Relaxed surfaces of Y5TaN6 (P63/mmc)

Miller indices refer to the conventional cell with roughly a = 3.4 Å, c = 33.7 Å. A slab's termination, or an adsorbate's site, needn't be the most stable one. Unless it was free, the lattice is the bulk crystal's, which may come from another functional.

A (10-13) slab with N4Y9 beyond the crystal's formula (N52Ta8Y49), relaxed in r2SCAN:
109
Lattice="3.3583 0 0 1.6791 34.7753 0 0 0 28.3821" pbc="T T F"
Y 3.358 21.481 7.865
Y 3.358 1.035 8.178
N 1.679 19.992 8.242
Y 1.679 4.159 8.295
Y 1.679 12.023 8.267
N 1.679 24.89 8.349
Y 3.358 32.672 8.404
Y 3.358 18.204 8.746
Y 1.679 29.52 8.744
N 3.358 10.638 8.862
Y 3.358 26.286 8.924
N 1.679 16.635 9.291
N 1.679 2.064 9.478
N 3.358 4.962 9.609
Y 1.679 8.969 9.597
N 1.679 33.771 9.613
Y 3.358 14.971 9.758
Ta 1.679 23.684 9.781
N 3.358 30.722 9.827
N 3.358 22.214 10.087
N 1.679 13.179 10.234
N 1.679 27.726 10.153
N 3.358 7.458 10.296
Y 1.679 20.605 10.56
N 3.358 24.653 10.812
Ta 1.679 5.968 10.889
Y 1.679 0.077 11.021
Y 3.358 3.078 10.951
N 3.358 18.975 10.959
Y 3.358 11.622 11.104
Y 1.679 31.861 11.287
Y 1.679 17.329 11.545
Y 3.358 28.834 11.586
N 1.679 9.971 11.688
Y 1.679 25.877 11.947
N 3.358 15.681 12.047
N 1.679 4.232 12.26
Ta 3.358 22.941 12.3
N 3.358 1.186 12.377
Y 3.358 8.395 12.389
N 3.358 32.971 12.568
Y 1.679 14.11 12.722
N 1.679 21.469 12.804
N 1.679 29.995 12.834
N 1.679 6.728 12.931
N 3.358 27.032 13.15
N 3.358 12.498 13.342
Y 3.358 19.821 13.269
Ta 3.358 5.227 13.496
N 1.679 23.979 13.474
Y 1.679 2.302 13.664
N 1.679 18.196 13.791
Y 1.679 34.08 13.887
Y 1.679 10.914 13.983
Y 3.358 31.127 14.191
Y 3.358 16.564 14.399
Y 1.679 28.173 14.495
N 3.358 9.282 14.591
Y 3.358 25.176 14.718
N 3.358 3.499 14.908
Ta 1.679 22.251 14.886
N 1.679 14.98 15.04
Y 1.679 7.658 15.113
N 1.679 0.447 15.232
N 3.358 20.75 15.451
N 1.679 32.258 15.548
N 3.358 6.009 15.578
Y 3.358 13.368 15.66
N 3.358 29.283 15.814
Y 1.679 19.083 15.993
N 1.679 26.292 16.005
Ta 1.679 4.538 16.083
N 3.358 23.246 16.123
N 1.679 11.797 16.335
Y 3.358 1.601 16.435
N 3.358 17.507 16.694
Y 3.358 10.149 16.837
Y 3.358 33.419 16.796
Y 1.679 30.393 17.095
Y 1.679 15.857 17.278
N 1.679 8.504 17.423
Y 1.679 24.401 17.431
Y 3.358 27.401 17.361
Ta 3.358 21.51 17.493
N 1.679 2.826 17.57
Y 3.358 6.873 17.822
N 3.358 14.3 18.148
N 1.679 20.02 18.086
N 1.679 34.528 18.229
N 1.679 5.264 18.295
Ta 3.358 3.794 18.601
Y 1.679 12.507 18.625
N 3.358 31.532 18.555
Y 3.358 18.509 18.786
N 1.679 22.517 18.773
N 1.679 28.483 18.769
N 3.358 25.415 18.904
N 3.358 10.843 19.091
Y 1.679 1.192 19.458
N 1.679 16.84 19.52
Y 1.679 9.274 19.636
Y 1.679 32.733 19.638
N 3.358 2.589 20.033
Y 3.358 29.581 19.978
N 3.358 7.487 20.14
Y 3.358 15.456 20.115
Y 3.358 23.32 20.087
Y 1.679 26.443 20.204
Y 1.679 5.997 20.517

A (10-13) slab with N6Y11 beyond the crystal's formula (N42Ta6Y41), relaxed in r2SCAN:
89
Lattice="3.3583 0 0 1.6791 34.7753 0 0 0 26.5612" pbc="T T F"
Y 3.358 16.08 7.553
N 1.679 14.696 8.116
Y 1.679 22.218 8.325
Y 1.679 1.743 8.691
N 3.358 20.716 8.7
Y 3.358 4.867 8.759
Y 3.358 12.972 8.816
N 3.358 25.667 8.814
Y 1.679 33.395 8.966
Y 1.679 18.944 9.112
Y 3.358 30.272 9.292
N 1.679 11.44 9.421
Y 1.679 27.049 9.416
N 3.358 17.212 9.561
N 3.358 2.78 9.969
N 1.679 5.707 10.049
Y 3.358 9.82 10.062
Ta 3.358 24.42 10.21
N 3.358 34.492 10.167
Y 1.679 15.567 10.387
N 1.679 31.461 10.396
N 1.679 22.939 10.531
N 3.358 28.459 10.677
N 1.679 8.236 10.762
N 3.358 13.935 10.945
Y 3.358 21.302 10.99
Ta 3.358 6.738 11.312
N 1.679 25.378 11.255
Y 1.679 3.811 11.418
N 1.679 19.644 11.369
Y 3.358 0.806 11.556
Y 1.679 12.351 11.66
Y 3.358 32.6 11.85
Y 3.358 18.037 12.003
Y 1.679 29.58 12.122
N 3.358 10.717 12.243
Y 3.358 26.626 12.407
N 1.679 16.447 12.622
N 3.358 4.983 12.678
Ta 1.679 23.661 12.714
N 1.679 1.92 12.906
Y 1.679 9.156 12.861
N 3.358 22.181 13.215
N 1.679 33.72 13.159
N 3.358 7.486 13.346
Y 3.358 14.834 13.281
N 3.358 30.723 13.403
Y 1.679 20.511 13.7
N 1.679 27.748 13.655
Ta 1.679 6.006 13.847
N 1.679 13.221 13.939
N 3.358 24.685 13.883
Y 3.358 3.041 14.154
N 3.358 18.95 14.318
Y 1.679 0.088 14.44
Y 3.358 11.63 14.558
Y 1.679 31.842 14.712
Y 1.679 17.317 14.901
Y 3.358 28.862 15.006
Y 1.679 25.857 15.143
N 1.679 10.023 15.192
Ta 3.358 22.93 15.249
N 1.679 4.29 15.306
Y 3.358 8.365 15.571
N 3.358 15.733 15.617
N 1.679 21.431 15.799
N 3.358 1.209 15.884
N 1.679 6.729 16.03
Y 1.679 14.1 16.174
N 3.358 32.982 16.165
Ta 3.358 5.247 16.351
N 1.679 29.951 16.394
Y 3.358 19.847 16.499
N 1.679 23.96 16.512
N 3.358 26.888 16.592
N 3.358 12.456 17.001
Y 1.679 2.618 17.145
N 1.679 18.227 17.14
Y 1.679 34.171 17.269
Y 1.679 10.724 17.45
Y 3.358 31.048 17.595
N 3.358 4.001 17.747
Y 3.358 16.695 17.746
Y 3.358 24.8 17.802
N 3.358 8.951 17.862
Y 1.679 27.924 17.87
Y 1.679 7.449 18.236
N 1.679 14.971 18.445
Y 3.358 13.588 19.008

A (10-13) slab with N2Y9 beyond the crystal's formula (N50Ta8Y49), relaxed in r2SCAN:
107
Lattice="3.3583 0 0 1.6791 34.7753 0 0 0 28.3821" pbc="T T F"
Y 3.358 21.596 7.946
Y 3.358 1.003 8.148
Y 1.679 4.137 8.253
Y 1.679 12.05 8.258
N 1.679 20.013 8.294
Y 3.358 32.622 8.388
Y 1.679 29.451 8.75
N 3.358 10.663 8.84
Y 3.358 18.285 8.761
Y 3.358 26.249 9.057
N 1.679 16.651 9.317
N 1.679 2.043 9.427
N 3.358 4.954 9.557
Y 1.679 8.984 9.564
N 1.679 33.737 9.574
Y 3.358 15.023 9.755
N 3.358 30.675 9.812
Ta 1.679 23.624 9.911
N 3.358 7.464 10.249
N 1.679 13.19 10.225
N 3.358 22.221 10.203
N 1.679 27.674 10.204
Y 1.679 20.63 10.597
Ta 1.679 5.966 10.841
Y 3.358 3.069 10.913
N 3.358 24.67 10.884
Y 1.679 0.055 10.995
N 3.358 18.981 11.01
Y 3.358 11.636 11.088
Y 1.679 31.826 11.28
Y 1.679 17.361 11.558
Y 3.358 28.807 11.613
N 1.679 9.977 11.657
Y 1.679 25.874 11.967
N 3.358 15.69 12.066
N 1.679 4.223 12.205
N 3.358 1.168 12.321
Ta 3.358 22.96 12.345
Y 3.358 8.392 12.353
N 3.358 32.952 12.535
Y 1.679 14.123 12.721
N 1.679 29.993 12.847
N 1.679 6.725 12.88
N 1.679 21.477 12.878
N 3.358 27.046 13.211
N 3.358 12.503 13.33
Y 3.358 19.838 13.305
Ta 3.358 5.225 13.429
N 1.679 23.98 13.543
Y 1.679 2.295 13.633
N 1.679 18.193 13.834
Y 1.679 34.078 13.863
Y 1.679 10.905 13.967
Y 3.358 31.127 14.191
Y 3.358 16.573 14.415
N 3.358 9.285 14.548
Y 1.679 28.176 14.519
Y 3.358 25.183 14.749
N 3.358 3.499 14.839
Ta 1.679 22.254 14.953
Y 1.679 7.641 15.078
N 1.679 14.975 15.052
N 1.679 0.432 15.171
N 3.358 6.002 15.504
N 3.358 20.753 15.503
N 1.679 32.261 15.536
Y 3.358 13.356 15.661
N 3.358 29.302 15.847
Ta 1.679 4.519 16.037
Y 1.679 19.086 16.029
N 1.679 26.31 16.061
N 3.358 23.255 16.177
N 1.679 11.789 16.316
Y 3.358 1.605 16.415
N 3.358 17.501 16.725
Y 3.358 10.118 16.824
Y 3.358 33.447 16.769
Y 1.679 30.427 17.102
Y 1.679 15.842 17.294
N 1.679 8.498 17.372
Y 3.358 27.424 17.387
N 1.679 2.808 17.498
Ta 3.358 21.512 17.541
Y 1.679 24.409 17.469
Y 3.358 6.849 17.785
N 1.679 20.015 18.133
N 1.679 5.257 18.18
N 3.358 14.288 18.157
N 1.679 34.58 18.178
Ta 3.358 3.854 18.471
Y 1.679 12.455 18.627
N 3.358 31.579 18.57
Y 3.358 18.495 18.818
N 1.679 22.524 18.825
N 1.679 28.516 18.808
N 3.358 25.436 18.955
N 3.358 10.827 19.065
Y 1.679 1.229 19.325
N 1.679 16.815 19.542
Y 1.679 9.194 19.621
Y 1.679 32.803 19.632
Y 3.358 29.631 19.994
N 3.358 7.466 20.088
Y 3.358 15.428 20.124
Y 3.358 23.342 20.129
Y 1.679 26.475 20.235
Y 1.679 5.882 20.436

A (10-13) slab with N8Y13 beyond the crystal's formula (N44Ta6Y43), relaxed in r2SCAN:
93
Lattice="3.3583 0 0 1.6791 34.7753 0 0 0 28.8793" pbc="T T F"
Y 1.679 18.866 7.647
N 3.358 17.455 8.136
Y 1.679 15.642 8.75
N 3.358 14.103 9.291
Y 3.358 21.531 9.452
Y 3.358 0.984 9.81
Y 1.679 4.115 9.848
N 1.679 19.868 9.779
Y 1.679 12.394 9.883
N 1.679 24.861 10.034
Y 3.358 32.626 10.116
Y 3.358 18.148 10.447
N 3.358 10.784 10.498
Y 1.679 29.498 10.474
Y 3.358 26.26 10.623
N 1.679 16.511 10.914
N 1.679 2.03 11.071
N 3.358 4.973 11.127
Y 1.679 9.152 11.106
N 1.679 33.736 11.303
Ta 1.679 23.644 11.456
Y 3.358 14.871 11.559
N 3.358 30.701 11.564
N 3.358 7.523 11.811
N 3.358 22.188 11.764
N 1.679 27.693 11.867
N 1.679 13.238 12.084
Y 1.679 20.573 12.197
Ta 1.679 6.021 12.376
Y 3.358 3.083 12.515
N 3.358 24.629 12.488
Y 1.679 0.066 12.682
Y 3.358 11.642 12.721
N 3.358 18.949 12.683
Y 1.679 31.857 13.006
N 1.679 10.001 13.291
Y 1.679 17.319 13.279
Y 3.358 28.83 13.308
Y 1.679 25.878 13.627
N 1.679 4.261 13.755
N 3.358 15.719 13.85
Y 3.358 8.427 13.921
N 3.358 1.193 14.017
Ta 3.358 22.917 13.963
N 3.358 32.993 14.303
N 1.679 6.768 14.424
Y 1.679 14.104 14.44
N 1.679 21.44 14.455
N 1.679 29.991 14.576
Ta 3.358 5.291 14.917
N 3.358 27.015 14.862
N 3.358 12.489 15.03
Y 3.358 19.781 14.958
N 1.679 23.947 15.124
Y 1.679 2.331 15.253
Y 1.679 10.889 15.6
N 1.679 18.207 15.588
Y 1.679 34.153 15.571
Y 3.358 31.127 15.873
N 3.358 9.259 16.197
Y 3.358 16.566 16.159
Y 1.679 28.142 16.198
N 3.358 3.579 16.392
Y 3.358 25.125 16.364
Ta 1.679 22.187 16.504
Y 1.679 7.635 16.682
N 1.679 14.97 16.795
N 1.679 0.515 17.012
N 3.358 6.02 17.115
N 3.358 20.685 17.068
Y 3.358 13.338 17.32
N 1.679 32.283 17.315
Ta 1.679 4.564 17.423
N 3.358 29.247 17.576
Y 1.679 19.056 17.774
N 3.358 23.235 17.753
N 1.679 26.178 17.808
N 1.679 11.697 17.966
Y 3.358 1.948 18.257
Y 3.358 10.06 18.432
N 3.358 17.424 18.382
Y 3.358 33.485 18.405
N 1.679 3.347 18.845
Y 1.679 30.358 18.763
Y 1.679 15.814 18.996
Y 1.679 24.093 19.031
N 1.679 8.34 19.101
Y 3.358 27.224 19.069
Y 3.358 6.677 19.427
N 3.358 14.105 19.588
Y 1.679 12.566 20.129
N 3.358 10.753 20.743
Y 1.679 9.342 21.232

A (10-13) slab with Y7 beyond the crystal's formula (N48Ta8Y47), relaxed in r2SCAN:
103
Lattice="3.3583 0 0 1.6791 34.7753 0 0 0 27.4437" pbc="T T F"
Y 3.358 2.538 7.755
Y 1.679 13.389 7.844
Y 1.679 5.652 7.906
Y 3.358 34.172 7.935
Y 3.358 19.376 8.19
Y 1.679 31.019 8.244
N 3.358 12.023 8.472
Y 3.358 27.841 8.548
N 1.679 17.981 8.752
N 1.679 3.547 9.062
N 3.358 0.481 9.153
N 3.358 6.43 9.229
Y 1.679 10.376 9.235
Y 3.358 16.269 9.325
N 3.358 32.195 9.347
Ta 1.679 25.146 9.369
N 3.358 23.762 9.538
N 1.679 29.193 9.688
N 1.679 14.577 9.814
Y 1.679 22.148 9.865
N 3.358 8.894 9.951
N 3.358 20.417 10.239
N 3.358 26.189 10.327
Ta 1.679 7.418 10.534
Y 1.679 1.552 10.588
Y 3.358 4.547 10.557
Y 3.358 13.018 10.708
Y 1.679 33.334 10.819
Y 1.679 18.776 11.002
Y 3.358 30.328 11.109
N 1.679 11.396 11.321
Y 1.679 27.393 11.428
N 3.358 17.125 11.533
Ta 3.358 24.451 11.732
N 3.358 2.644 11.942
N 1.679 5.687 11.884
Y 3.358 9.828 12.046
N 3.358 34.43 12.096
N 1.679 22.939 12.173
Y 1.679 15.545 12.263
N 1.679 31.475 12.361
N 1.679 8.178 12.594
Y 3.358 21.317 12.652
N 3.358 28.532 12.679
N 3.358 13.937 12.918
N 1.679 25.443 12.949
Ta 3.358 6.684 13.129
N 1.679 19.679 13.188
Y 1.679 3.747 13.266
Y 3.358 0.756 13.442
Y 1.679 12.36 13.591
Y 3.358 32.586 13.722
Y 3.358 18.038 13.852
Y 1.679 29.641 14.002
Y 3.358 26.65 14.178
N 3.358 10.718 14.256
Ta 1.679 23.713 14.315
N 3.358 4.955 14.495
N 1.679 16.46 14.526
N 1.679 1.866 14.764
Y 1.679 9.08 14.792
N 3.358 22.219 14.85
N 1.679 33.697 15.082
Y 3.358 14.852 15.18
N 3.358 7.458 15.271
N 3.358 30.742 15.347
Y 1.679 20.57 15.398
N 1.679 27.754 15.502
N 3.358 24.71 15.56
Ta 1.679 5.947 15.711
N 1.679 13.272 15.911
Y 3.358 3.004 16.016
N 3.358 19.001 16.123
Y 1.679 0.069 16.335
Y 3.358 11.621 16.441
Y 1.679 31.839 16.624
Y 1.679 17.379 16.735
Ta 3.358 22.98 16.91
Y 1.679 25.85 16.886
Y 3.358 28.845 16.856
N 1.679 4.208 17.117
N 1.679 9.98 17.204
N 1.679 21.503 17.493
Y 3.358 8.249 17.579
N 3.358 15.82 17.63
N 3.358 1.204 17.755
N 1.679 6.635 17.906
Ta 3.358 5.251 18.075
Y 1.679 14.128 18.118
N 3.358 32.977 18.096
Y 3.358 20.021 18.209
N 1.679 23.968 18.214
N 1.679 29.916 18.291
N 3.358 26.85 18.382
N 3.358 12.416 18.691
Y 1.679 2.556 18.895
N 1.679 18.374 18.972
Y 1.679 34.153 19.2
Y 1.679 11.021 19.254
Y 3.358 24.745 19.538
Y 3.358 31 19.509
Y 3.358 17.008 19.599
Y 1.679 27.86 19.689

A (10-13) slab with N2Ta2Y7 beyond the crystal's formula (N50Ta10Y47), relaxed in r2SCAN:
107
Lattice="3.3583 0 0 1.6791 34.7753 0 0 0 30.3709" pbc="T T F"
Y 1.679 10.083 7.71
N 3.358 8.66 8.518
Y 1.679 1.656 9.139
Y 3.358 4.775 9.104
Y 3.358 12.845 9.14
Ta 1.679 7.466 9.336
N 3.358 25.583 9.411
Y 1.679 33.324 9.38
N 1.679 11.361 9.81
Y 3.358 30.201 9.754
Y 1.679 26.971 9.949
N 3.358 2.68 10.43
N 1.679 5.667 10.566
Y 3.358 9.825 10.606
N 3.358 34.429 10.587
N 1.679 31.412 10.825
Y 1.679 15.467 10.866
Ta 3.358 24.412 10.861
N 1.679 22.993 11.143
N 3.358 28.449 11.179
N 1.679 8.143 11.266
N 3.358 13.934 11.363
Y 3.358 21.391 11.533
Y 1.679 3.751 11.83
Ta 3.358 6.622 11.858
N 1.679 25.443 11.866
Y 3.358 0.758 11.979
Y 1.679 12.322 12.104
N 1.679 19.817 12.074
Y 3.358 32.56 12.273
Y 3.358 18.221 12.517
Y 1.679 29.554 12.603
N 3.358 10.718 12.793
N 1.679 16.45 12.927
Y 3.358 26.628 13.009
N 3.358 4.913 13.183
N 1.679 1.891 13.318
Y 1.679 9.106 13.366
Ta 1.679 23.716 13.355
N 1.679 33.675 13.545
Y 3.358 14.839 13.737
N 3.358 22.245 13.787
N 3.358 30.719 13.841
N 3.358 7.415 13.894
N 1.679 27.784 14.198
Y 1.679 20.608 14.286
Ta 1.679 5.925 14.446
N 1.679 13.234 14.378
N 3.358 24.738 14.535
Y 3.358 3.01 14.58
N 3.358 18.941 14.742
Y 1.679 0.02 14.848
Y 3.358 11.619 14.983
Y 1.679 31.857 15.185
Y 1.679 17.319 15.388
Y 3.358 28.918 15.523
N 1.679 9.997 15.629
N 1.679 4.2 15.836
Y 1.679 25.928 15.791
Ta 3.358 23.012 15.925
N 3.358 15.703 15.993
Y 3.358 8.33 16.085
N 3.358 1.154 16.173
N 1.679 21.523 16.477
N 3.358 32.994 16.53
N 1.679 6.693 16.584
Y 1.679 14.098 16.634
N 1.679 30.039 16.826
Ta 3.358 5.221 17.016
Y 3.358 19.832 17.005
N 3.358 27.047 17.053
N 1.679 24.025 17.188
Y 1.679 2.309 17.362
N 3.358 12.488 17.444
N 1.679 18.22 17.578
Y 1.679 34.159 17.768
Y 1.679 10.717 17.854
Y 3.358 31.153 18.097
N 3.358 9.121 18.297
Y 3.358 16.616 18.267
Y 1.679 28.18 18.392
N 3.358 3.494 18.505
Ta 1.679 22.316 18.513
Y 3.358 25.187 18.541
Y 1.679 7.547 18.838
N 1.679 15.004 19.008
N 3.358 20.794 19.105
N 1.679 0.489 19.192
N 3.358 5.945 19.228
Ta 1.679 4.525 19.51
Y 3.358 13.471 19.504
N 1.679 32.301 19.546
Y 1.679 19.113 19.765
N 3.358 23.271 19.805
N 3.358 29.284 19.784
N 1.679 26.258 19.941
Y 3.358 1.966 20.422
N 3.358 17.576 20.561
Y 3.358 33.512 20.617
N 1.679 3.355 20.96
Ta 3.358 21.472 21.035
Y 1.679 30.389 20.991
Y 1.679 16.093 21.231
Y 3.358 27.282 21.232
Y 1.679 24.163 21.266
N 1.679 20.278 21.853
Y 3.358 18.855 22.661

A (10-13) slab with N2TaY8 beyond the crystal's formula (N44Ta8Y43), relaxed in r2SCAN:
95
Lattice="3.3583 0 0 1.6791 34.7753 0 0 0 29.8738" pbc="T T F"
Y 3.358 12.58 7.589
N 1.679 11.218 8.247
Y 3.358 9.589 9.014
Y 1.679 15.352 9.071
N 3.358 13.799 9.626
N 1.679 8.015 9.755
Y 3.358 0.963 10.337
Y 1.679 4.101 10.277
Ta 3.358 6.802 10.512
Y 1.679 12.213 10.484
N 1.679 24.96 10.489
Y 3.358 32.636 10.61
Y 3.358 17.985 10.761
Y 1.679 29.544 10.952
N 3.358 10.617 11.108
Y 3.358 26.329 11.063
N 1.679 16.411 11.218
N 1.679 1.962 11.619
N 3.358 4.971 11.738
N 1.679 33.721 11.811
Y 1.679 9.122 11.876
Ta 1.679 23.751 11.905
Y 3.358 14.77 12.018
N 3.358 30.731 12.054
N 3.358 22.311 12.167
N 1.679 27.769 12.341
N 3.358 7.452 12.472
Y 1.679 20.713 12.481
N 1.679 13.183 12.672
N 3.358 18.963 12.841
N 3.358 24.757 12.931
Y 3.358 3.038 13
Ta 1.679 5.927 13.015
Y 1.679 0.043 13.199
Y 3.358 11.616 13.39
Y 1.679 31.863 13.504
Y 1.679 17.317 13.613
Y 3.358 28.863 13.781
N 1.679 9.976 14.077
Y 1.679 25.941 14.104
N 3.358 15.72 14.224
N 1.679 4.197 14.311
Ta 3.358 22.993 14.358
N 3.358 1.153 14.529
Y 3.358 8.365 14.628
N 1.679 21.503 14.759
N 3.358 32.977 14.811
Y 1.679 14.104 14.937
N 1.679 6.705 15.114
N 1.679 30.006 15.062
Y 3.358 19.843 15.246
N 3.358 27.055 15.345
Ta 3.358 5.215 15.516
N 3.358 12.489 15.649
N 1.679 24.011 15.563
Y 1.679 2.267 15.77
N 1.679 18.232 15.797
Y 1.679 34.12 16.093
Y 1.679 10.891 16.261
Y 3.358 31.121 16.369
Y 3.358 16.592 16.484
Y 1.679 28.165 16.675
N 3.358 3.451 16.943
Ta 1.679 22.281 16.859
Y 3.358 25.17 16.873
N 3.358 9.245 17.033
N 1.679 15.025 17.202
Y 1.679 7.495 17.393
N 3.358 20.756 17.402
N 1.679 0.439 17.533
N 3.358 5.897 17.707
N 1.679 32.253 17.82
Y 3.358 13.438 17.855
Ta 1.679 4.457 17.969
Y 1.679 19.086 17.998
N 3.358 23.237 18.135
N 3.358 29.263 18.063
N 1.679 26.246 18.254
N 1.679 11.797 18.655
Y 3.358 1.879 18.811
N 3.358 17.591 18.766
Y 3.358 33.439 18.922
Y 3.358 10.223 19.113
Y 1.679 30.348 19.264
N 1.679 3.248 19.385
Y 1.679 15.995 19.389
Ta 3.358 21.407 19.361
Y 3.358 27.245 19.537
Y 1.679 24.107 19.597
N 1.679 20.193 20.119
N 3.358 14.41 20.248
Y 1.679 12.857 20.803
Y 3.358 18.619 20.86
N 1.679 16.99 21.627
Y 3.358 15.628 22.285

A (10-13) slab with N4Y11 beyond the crystal's formula (N40Ta6Y41), relaxed in r2SCAN:
87
Lattice="3.3583 0 0 1.6791 34.7753 0 0 0 26.5612" pbc="T T F"
Y 3.358 16.153 7.581
N 1.679 14.764 8.117
Y 1.679 22.371 8.435
Y 1.679 1.699 8.626
Y 3.358 4.834 8.666
Y 3.358 13.025 8.794
N 3.358 20.756 8.789
Y 1.679 33.329 8.937
Y 1.679 19.064 9.151
Y 3.358 30.193 9.314
N 1.679 11.49 9.378
N 3.358 17.242 9.588
Y 1.679 27.004 9.59
N 3.358 2.745 9.861
N 1.679 5.693 9.938
Y 3.358 9.849 9.997
N 3.358 34.437 10.101
Y 1.679 15.616 10.395
Ta 3.358 24.364 10.404
N 1.679 31.399 10.401
N 1.679 8.246 10.661
N 1.679 22.952 10.7
N 3.358 28.409 10.765
N 3.358 13.961 10.935
Y 3.358 21.344 11.063
Ta 3.358 6.746 11.197
Y 1.679 3.803 11.34
N 1.679 25.407 11.392
Y 3.358 0.778 11.508
N 1.679 19.655 11.452
Y 1.679 12.36 11.629
Y 3.358 32.566 11.844
Y 3.358 18.072 12.035
N 3.358 10.725 12.181
Y 1.679 29.557 12.167
N 3.358 4.974 12.549
Y 3.358 26.621 12.477
N 1.679 16.45 12.644
N 1.679 1.89 12.79
Y 1.679 9.139 12.79
Ta 1.679 23.687 12.825
N 1.679 33.709 13.117
N 3.358 7.481 13.22
Y 3.358 14.834 13.281
N 3.358 22.186 13.342
N 3.358 30.734 13.444
Ta 1.679 5.981 13.736
Y 1.679 20.529 13.771
N 1.679 27.778 13.771
N 1.679 13.217 13.917
N 3.358 24.693 14.012
Y 3.358 3.046 14.084
Y 1.679 0.11 14.394
N 3.358 18.943 14.38
Y 3.358 11.595 14.526
Y 1.679 31.877 14.718
Y 1.679 17.308 14.932
N 1.679 10.013 15.109
Y 3.358 28.889 15.053
N 1.679 4.261 15.17
Y 1.679 25.864 15.221
Ta 3.358 22.921 15.364
Y 3.358 8.324 15.498
N 3.358 15.706 15.626
N 3.358 1.258 15.797
N 1.679 6.715 15.861
N 1.679 21.422 15.9
Ta 3.358 5.303 16.157
Y 1.679 14.052 16.166
N 3.358 33.044 16.16
N 1.679 30.005 16.46
Y 3.358 19.818 16.564
N 1.679 23.974 16.624
N 3.358 26.922 16.7
Y 1.679 2.663 16.971
N 3.358 12.425 16.974
N 1.679 18.178 17.183
Y 1.679 34.25 17.247
Y 1.679 10.603 17.41
Y 3.358 31.114 17.624
N 3.358 8.911 17.772
Y 3.358 16.642 17.767
Y 3.358 24.833 17.896
Y 1.679 27.969 17.935
Y 1.679 7.297 18.127
N 1.679 14.904 18.444
Y 3.358 13.515 18.98
